Relaxed structures from a DFT study of Si2Cl6 adsorbed on hydroxylated bixbyite Y2O3(111), with 3.1 bridging OH per nm²

They can include metastable forms and reference structures, such as a clean host or a free molecule. Learned potentials proposed many of the starting structures, and made any amorphous part.

A slab (Cl6H12O78Si2Y48), relaxed in r2SCAN+rVV10 with the first 49 atoms held:
146
Lattice="14.9658 0 0 -7.4829 12.9608 0 0 0 32" pbc="T T F"
H -1.825 3.313 5.002
H 5.525 9.718 5.001
H -3.696 12.884 5
H 0.259 6.599 5.153
H -1.896 9.438 5.152
H 1.629 9.884 5.155
O -1.912 3.443 5.949
O 5.454 9.578 5.948
O -3.539 12.895 5.947
O 0.044 6.606 6.089
O -1.782 9.615 6.089
O 1.737 9.692 6.09
O 3.625 6.319 6.573
O -3.821 6.657 6.573
O 0.195 12.936 6.573
O 10.947 0.073 6.771
O 9.253 3.142 6.771
O 2.075 3.438 6.77
O 5.58 3.372 6.772
O 7.615 6.438 6.772
O 9.425 9.44 6.77
Y -1.958 5.545 7.085
Y 3.656 8.487 7.086
Y -1.699 11.879 7.085
Y 3.739 2.058 7.239
Y 7.326 2.067 7.162
Y 11.31 2.204 7.24
Y 9.509 5.306 7.162
Y 5.612 5.577 7.162
Y 7.397 8.688 7.24
Y 1.765 5.472 7.426
Y -0.001 8.637 7.362
Y -3.624 8.691 7.426
Y 1.857 11.748 7.427
Y 0.221 2.395 7.503
Y -5.519 11.567 7.505
Y 5.295 11.95 7.504
O 1.839 0.818 7.775
O 13.335 1.179 7.775
O 7.274 10.954 7.776
O 5.481 0.798 8.087
O 11.531 4.343 8.086
O -0.264 4.528 8.118
O 5.435 7.81 8.087
O 3.69 10.464 8.118
O -3.429 10.92 8.118
O -1.657 7.545 8.301
O 1.773 7.75 8.301
O -0.12 10.617 8.302
O 7.596 2.29 9.317
O 5.711 5.248 9.3
O 9.174 5.39 9.311
O 11.029 1.926 9.484
O 3.639 2.44 9.467
O 7.783 8.572 9.478
O 2.035 5.161 9.633
O -4.044 8.602 9.642
O 0.222 2.144 9.735
O -5.736 11.682 9.729
O 5.509 12.082 9.743
O 2 12.151 9.656
Y 2.104 0.941 10.105
Y 13.083 1.335 10.12
Y 7.256 10.653 10.109
Y 5.628 1.338 10.194
Y 10.991 4.194 10.194
Y 5.842 7.413 10.189
Y 0.012 4.328 10.304
Y -3.741 10.787 10.318
Y 3.736 10.787 10.319
Y 7.48 4.31 10.355
Y 9.151 1.211 10.528
Y 3.967 4.445 10.462
Y 1.876 7.302 10.536
Y 9.347 7.287 10.5
Y -2.11 7.682 10.536
Y 0.223 10.925 10.544
O -0.224 6.485 10.908
O 1.977 9.524 10.917
O -1.76 9.899 10.908
O 4.036 0.02 11.003
O 12.941 3.46 11.007
O 5.489 9.451 11
O 7.229 0.061 11.216
O 11.312 6.19 11.184
O 3.937 6.703 11.177
O 5.749 3.251 11.339
O 9.274 3.381 11.402
O 7.393 6.319 11.402
O 1.628 1.085 12.324
O 7.622 10.961 12.335
O 13.095 0.899 12.429
O 0.275 4.115 12.519
O -4.063 10.663 12.513
O 3.792 11.142 12.528
O 3.411 4.284 12.557
O 9.485 7.815 12.608
O 9.629 0.895 12.686
O 0.174 10.636 12.836
O 1.629 7.466 12.854
O -1.836 7.795 12.857
Y -0.212 6.255 13.141
Y -1.632 3.172 13.172
Y 2.17 9.656 13.179
Y 5.648 9.81 13.215
Y -2.001 10.003 13.161
Y -3.876 12.894 13.208
Y 7.475 12.937 13.281
Y 3.637 6.427 13.418
Y -3.74 6.573 13.443
Y 0.071 12.871 13.441
Y 5.385 3.349 13.492
Y 9.203 3.021 13.556
Y 1.952 3.059 13.575
Y 7.644 6.549 13.56
Y 9.185 9.721 13.574
O 7.235 2.189 13.677
Y 3.833 12.954 13.662
O -2.089 5.163 13.752
O 9.396 5.204 13.909
O 5.694 5.503 13.899
O 4.011 8.557 13.85
O -1.949 12.145 13.867
O 3.791 1.957 14.073
O 7.295 8.647 14.087
O 0.025 1.967 14.503
O 11.441 2.425 14.48
O 5.78 11.814 14.536
O -5.708 11.976 14.54
O 2.067 11.69 14.627
O 1.87 5.198 14.677
O -3.837 8.822 14.65
H -0.274 2.12 15.409
H 5.858 11.716 15.489
H -5.615 12.188 15.473
H 1.762 5.309 15.626
H -3.722 8.791 15.604
H 1.99 11.767 15.583
Cl 9.135 1.632 16.078
Si 11.379 2.573 16.093
Cl -1.64 3.503 16.565
Cl 11.245 6.228 16.685
Cl 11.962 0.74 16.976
Cl 8.349 4.77 17.066
Si 10.364 4.415 17.2
Cl 10.762 4.117 19.187

A slab (Cl6H12O78Si2Y48), relaxed in r2SCAN+rVV10 with the first 49 atoms held:
146
Lattice="14.9658 0 0 -7.4829 12.9608 0 0 0 32" pbc="T T F"
H -1.825 3.313 5.002
H 5.525 9.718 5.001
H -3.696 12.884 5
H 0.259 6.599 5.153
H -1.896 9.438 5.152
H 1.629 9.884 5.155
O -1.912 3.443 5.949
O 5.454 9.578 5.948
O -3.539 12.895 5.947
O 0.044 6.606 6.089
O -1.782 9.615 6.089
O 1.737 9.692 6.09
O 3.625 6.319 6.573
O -3.821 6.657 6.573
O 0.195 12.936 6.573
O 10.947 0.073 6.771
O 9.253 3.142 6.771
O 2.075 3.438 6.77
O 5.58 3.372 6.772
O 7.615 6.438 6.772
O 9.425 9.44 6.77
Y -1.958 5.545 7.085
Y 3.656 8.487 7.086
Y -1.699 11.879 7.085
Y 3.739 2.058 7.239
Y 7.326 2.067 7.162
Y 11.31 2.204 7.24
Y 9.509 5.306 7.162
Y 5.612 5.577 7.162
Y 7.397 8.688 7.24
Y 1.765 5.472 7.426
Y -0.001 8.637 7.362
Y -3.624 8.691 7.426
Y 1.857 11.748 7.427
Y 0.221 2.395 7.503
Y -5.519 11.567 7.505
Y 5.295 11.95 7.504
O 1.839 0.818 7.775
O 13.335 1.179 7.775
O 7.274 10.954 7.776
O 5.481 0.798 8.087
O 11.531 4.343 8.086
O -0.264 4.528 8.118
O 5.435 7.81 8.087
O 3.69 10.464 8.118
O -3.429 10.92 8.118
O -1.657 7.545 8.301
O 1.773 7.75 8.301
O -0.12 10.617 8.302
O 7.57 2.328 9.295
O 5.712 5.243 9.303
O 9.172 5.425 9.312
O 11.035 1.931 9.468
O 3.641 2.445 9.469
O 7.773 8.583 9.484
O 2.059 5.162 9.641
O 2.006 12.147 9.637
O 0.23 2.159 9.733
O -4.053 8.612 9.655
O 5.499 12.062 9.748
O -5.742 11.676 9.75
Y 2.103 0.948 10.106
Y 13.098 1.347 10.115
Y 7.267 10.661 10.095
Y 5.619 1.344 10.181
Y 10.993 4.201 10.188
Y 5.848 7.395 10.183
Y 0.01 4.349 10.345
Y -3.716 10.78 10.348
Y 3.692 10.794 10.33
Y 7.494 4.315 10.355
Y 9.134 1.221 10.462
Y 3.981 4.431 10.467
Y 1.899 7.302 10.539
Y 9.338 7.31 10.533
Y -2.097 7.685 10.537
Y 0.202 10.953 10.519
O -0.183 6.518 10.938
O 1.947 9.53 10.934
O -1.744 9.899 10.926
O 4.028 0.017 10.994
O 12.928 3.478 11.011
O 5.489 9.446 11.024
O 7.194 0.094 11.156
O 11.267 6.207 11.199
O 3.985 6.684 11.21
O 5.785 3.232 11.381
O 9.279 3.377 11.366
O 7.394 6.324 11.404
O 13.186 0.825 12.337
O 1.629 1.114 12.32
O 7.59 10.9 12.424
O 9.574 0.816 12.544
O 0.272 4.135 12.536
O 3.42 4.258 12.566
O -4.028 10.638 12.568
O 3.775 11.02 12.608
O 9.345 7.875 12.693
O 1.788 7.457 12.811
O -1.891 7.768 12.756
O 0.213 10.728 12.756
Y 5.652 9.984 13.112
Y -1.743 3.183 13.217
Y -0.183 6.331 13.24
Y 1.993 9.658 13.231
Y -3.816 12.912 13.211
Y 0.021 0.015 13.292
Y -1.886 9.953 13.253
Y 3.605 6.262 13.41
Y -3.7 6.585 13.425
Y 0.09 12.923 13.409
Y 9.387 3.014 13.516
Y 5.472 3.306 13.534
Y 11.313 0.14 13.594
Y 1.921 3.057 13.571
Y 7.699 6.467 13.566
Y -5.642 9.783 13.7
O 9.419 5.209 13.825
O 5.705 5.494 13.849
O 7.367 2.205 13.884
O -2.051 5.214 13.863
O -1.917 12.142 13.851
O 3.824 1.977 14.06
O 11.38 2.289 14.087
O 4.124 8.558 14.238
O -0.056 2.016 14.549
O 7.154 8.679 14.461
O -5.628 12.111 14.487
O 1.786 5.181 14.618
O -3.757 8.729 14.644
O 5.767 11.895 14.556
O 1.961 12.057 14.647
Cl 0.029 8.656 15.116
H -5.596 12.154 15.446
H -0.265 2.026 15.488
H 1.767 5.441 15.543
H 5.811 11.723 15.502
H -3.626 8.722 15.597
H 1.892 11.767 15.561
Si 4.539 8.508 15.813
Si 6.883 8.566 16.136
Cl 7.691 6.629 16.448
Cl 8.644 9.893 16.47
Cl 3.773 6.732 16.589
Cl 3.493 10.035 16.754
Cl 6.425 8.914 18.258

A slab (Cl6H12O78Si2Y48), relaxed in r2SCAN+rVV10 with the first 49 atoms held:
146
Lattice="14.9658 0 0 -7.4829 12.9608 0 0 0 32" pbc="T T F"
H -1.825 3.313 5.002
H 5.525 9.718 5.001
H -3.696 12.884 5
H 0.259 6.599 5.153
H -1.896 9.438 5.152
H 1.629 9.884 5.155
O -1.912 3.443 5.949
O 5.454 9.578 5.948
O -3.539 12.895 5.947
O 0.044 6.606 6.089
O -1.782 9.615 6.089
O 1.737 9.692 6.09
O 3.625 6.319 6.573
O -3.821 6.657 6.573
O 0.195 12.936 6.573
O 10.947 0.073 6.771
O 9.253 3.142 6.771
O 2.075 3.438 6.77
O 5.58 3.372 6.772
O 7.615 6.438 6.772
O 9.425 9.44 6.77
Y -1.958 5.545 7.085
Y 3.656 8.487 7.086
Y -1.699 11.879 7.085
Y 3.739 2.058 7.239
Y 7.326 2.067 7.162
Y 11.31 2.204 7.24
Y 9.509 5.306 7.162
Y 5.612 5.577 7.162
Y 7.397 8.688 7.24
Y 1.765 5.472 7.426
Y -0.001 8.637 7.362
Y -3.624 8.691 7.426
Y 1.857 11.748 7.427
Y 0.221 2.395 7.503
Y -5.519 11.567 7.505
Y 5.295 11.95 7.504
O 1.839 0.818 7.775
O 13.335 1.179 7.775
O 7.274 10.954 7.776
O 5.481 0.798 8.087
O 11.531 4.343 8.086
O -0.264 4.528 8.118
O 5.435 7.81 8.087
O 3.69 10.464 8.118
O -3.429 10.92 8.118
O -1.657 7.545 8.301
O 1.773 7.75 8.301
O -0.12 10.617 8.302
O 7.607 2.299 9.317
O 5.721 5.232 9.298
O 9.168 5.38 9.307
O 11.029 1.934 9.49
O 3.643 2.435 9.47
O 7.78 8.581 9.472
O 2.043 5.145 9.634
O -4.047 8.587 9.637
O 0.218 2.163 9.746
O -5.732 11.679 9.735
O 5.5 12.088 9.746
O 2.003 12.163 9.659
Y 2.103 0.94 10.116
Y 13.086 1.329 10.095
Y 7.251 10.663 10.112
Y 5.627 1.335 10.188
Y 10.965 4.191 10.184
Y 5.839 7.418 10.184
Y 0.027 4.367 10.323
Y -3.725 10.771 10.341
Y 3.713 10.78 10.346
Y 7.477 4.307 10.364
Y 9.149 1.214 10.548
Y 3.979 4.434 10.468
Y 1.906 7.304 10.518
Y 9.328 7.29 10.468
Y -2.112 7.658 10.534
Y 0.216 10.927 10.53
O -0.202 6.509 10.928
O 1.96 9.516 10.918
O -1.757 9.85 10.924
O 4.035 0.02 11.007
O 12.929 3.487 11.011
O 5.487 9.457 11.004
O 7.23 0.1 11.206
O 11.273 6.16 11.212
O 3.971 6.677 11.156
O 5.78 3.224 11.378
O 9.268 3.39 11.439
O 7.39 6.328 11.386
O 1.61 1.119 12.338
O 7.615 10.994 12.336
O 13.136 0.935 12.41
O -4.051 10.658 12.526
O 0.195 4.189 12.594
O 3.42 4.26 12.551
O 9.455 7.862 12.571
O 3.756 11.123 12.557
O 9.628 0.939 12.724
O 0.162 10.696 12.725
O 1.703 7.397 12.754
O -1.925 7.676 12.805
Y -1.625 3.073 13.092
Y -0.115 6.406 13.228
Y 2.069 9.611 13.247
Y 5.603 9.82 13.224
Y -1.921 9.945 13.231
Y -3.86 12.874 13.213
Y 7.48 12.943 13.304
Y 3.665 6.418 13.412
Y -3.864 6.708 13.408
Y 0.063 12.846 13.423
Y 5.412 3.321 13.527
Y 7.609 6.567 13.54
Y 1.96 3.088 13.596
Y 9.246 3.055 13.594
Y 9.165 9.77 13.57
Y 3.785 12.92 13.719
O 3.991 8.549 13.846
O 7.312 2.208 13.881
O 9.383 5.258 13.868
O 5.713 5.475 13.895
O -1.947 12.123 13.862
O 3.789 1.955 14.085
O 7.28 8.661 14.066
O -2.133 5.105 14.232
O -0.034 2.036 14.528
O 11.534 2.376 14.473
O 1.903 11.697 14.545
O 5.788 11.836 14.538
O -3.877 8.848 14.599
O -5.709 11.995 14.551
O 1.979 5.222 14.654
Cl -0.011 8.618 15.099
H -0.283 2.054 15.463
H -3.642 8.729 15.523
H 1.86 11.667 15.505
H 5.772 11.777 15.499
H -5.598 12.174 15.489
H 1.759 5.418 15.569
Si -2.385 4.843 15.823
Si 11.653 2.649 16.093
Cl 10.956 0.396 16.454
Cl -3.645 6.377 16.502
Cl 9.772 3.247 16.828
Cl -0.594 5.255 16.792
Cl 13.289 2.056 17.344

A slab (Cl6H12O78Si2Y48), relaxed in r2SCAN+rVV10 with the first 49 atoms held:
146
Lattice="14.9658 0 0 -7.4829 12.9608 0 0 0 32" pbc="T T F"
H -1.825 3.313 5.002
H 5.525 9.718 5.001
H -3.696 12.884 5
H 0.259 6.599 5.153
H -1.896 9.438 5.152
H 1.629 9.884 5.155
O -1.912 3.443 5.949
O 5.454 9.578 5.948
O -3.539 12.895 5.947
O 0.044 6.606 6.089
O -1.782 9.615 6.089
O 1.737 9.692 6.09
O 3.625 6.319 6.573
O -3.821 6.657 6.573
O 0.195 12.936 6.573
O 10.947 0.073 6.771
O 9.253 3.142 6.771
O 2.075 3.438 6.77
O 5.58 3.372 6.772
O 7.615 6.438 6.772
O 9.425 9.44 6.77
Y -1.958 5.545 7.085
Y 3.656 8.487 7.086
Y -1.699 11.879 7.085
Y 3.739 2.058 7.239
Y 7.326 2.067 7.162
Y 11.31 2.204 7.24
Y 9.509 5.306 7.162
Y 5.612 5.577 7.162
Y 7.397 8.688 7.24
Y 1.765 5.472 7.426
Y -0.001 8.637 7.362
Y -3.624 8.691 7.426
Y 1.857 11.748 7.427
Y 0.221 2.395 7.503
Y -5.519 11.567 7.505
Y 5.295 11.95 7.504
O 1.839 0.818 7.775
O 13.335 1.179 7.775
O 7.274 10.954 7.776
O 5.481 0.798 8.087
O 11.531 4.343 8.086
O -0.264 4.528 8.118
O 5.435 7.81 8.087
O 3.69 10.464 8.118
O -3.429 10.92 8.118
O -1.657 7.545 8.301
O 1.773 7.75 8.301
O -0.12 10.617 8.302
O 7.57 2.328 9.294
O 5.712 5.243 9.303
O 9.172 5.426 9.312
O 11.035 1.931 9.468
O 3.64 2.445 9.468
O 7.772 8.584 9.484
O 2.059 5.162 9.64
O 2.006 12.147 9.637
O 0.23 2.158 9.733
O -4.053 8.612 9.655
O 5.498 12.062 9.748
O -5.742 11.676 9.75
Y 2.103 0.948 10.106
Y 13.097 1.347 10.115
Y 7.267 10.662 10.095
Y 5.62 1.344 10.181
Y 10.993 4.202 10.188
Y 5.848 7.395 10.183
Y 0.01 4.349 10.345
Y -3.715 10.78 10.347
Y 3.691 10.794 10.33
Y 7.494 4.315 10.355
Y 9.134 1.222 10.462
Y 3.981 4.431 10.466
Y 1.899 7.301 10.538
Y 9.338 7.31 10.533
Y -2.097 7.685 10.537
Y 0.202 10.954 10.52
O -0.183 6.517 10.937
O 1.947 9.529 10.934
O -1.744 9.899 10.927
O 4.028 0.017 10.995
O 12.928 3.477 11.011
O 5.488 9.447 11.025
O 7.195 0.094 11.155
O 11.267 6.208 11.199
O 3.985 6.683 11.21
O 5.785 3.232 11.38
O 9.279 3.378 11.366
O 7.394 6.325 11.405
O 13.187 0.824 12.337
O 1.63 1.113 12.321
O 7.589 10.9 12.424
O 9.574 0.817 12.542
O 0.272 4.134 12.535
O 3.42 4.258 12.565
O -4.027 10.639 12.567
O 3.773 11.02 12.61
O 9.344 7.874 12.693
O 1.787 7.455 12.81
O -1.89 7.767 12.754
O 0.216 10.729 12.757
Y 5.651 9.986 13.113
Y -1.743 3.183 13.216
Y -0.182 6.33 13.239
Y 1.993 9.655 13.23
Y -3.816 12.911 13.212
Y 0.021 0.015 13.293
Y -1.885 9.953 13.253
Y 3.605 6.261 13.409
Y -3.699 6.585 13.425
Y 0.09 12.924 13.409
Y 9.387 3.015 13.516
Y 5.472 3.306 13.533
Y 11.312 0.142 13.594
Y 1.922 3.056 13.57
Y 7.699 6.468 13.566
Y -5.64 9.783 13.7
O 9.418 5.211 13.827
O 5.705 5.493 13.846
O 7.367 2.206 13.884
O -2.051 5.214 13.863
O -1.917 12.142 13.851
O 3.824 1.977 14.061
O 11.379 2.291 14.086
O 4.123 8.556 14.235
O -0.056 2.016 14.549
O 7.155 8.685 14.463
O -5.629 12.107 14.489
O 1.786 5.179 14.617
O -3.751 8.729 14.639
O 5.768 11.898 14.556
O 1.96 12.071 14.651
Cl 0.028 8.654 15.115
H -5.593 12.145 15.449
H -0.268 2.027 15.486
H 1.766 5.438 15.543
H 5.808 11.724 15.503
H -3.622 8.722 15.593
H 1.891 11.782 15.565
Si 4.537 8.508 15.81
Si 6.882 8.57 16.136
Cl 7.661 6.623 16.452
Cl 8.674 9.861 16.471
Cl 3.776 6.731 16.589
Cl 3.483 10.032 16.745
Cl 6.425 8.945 18.25
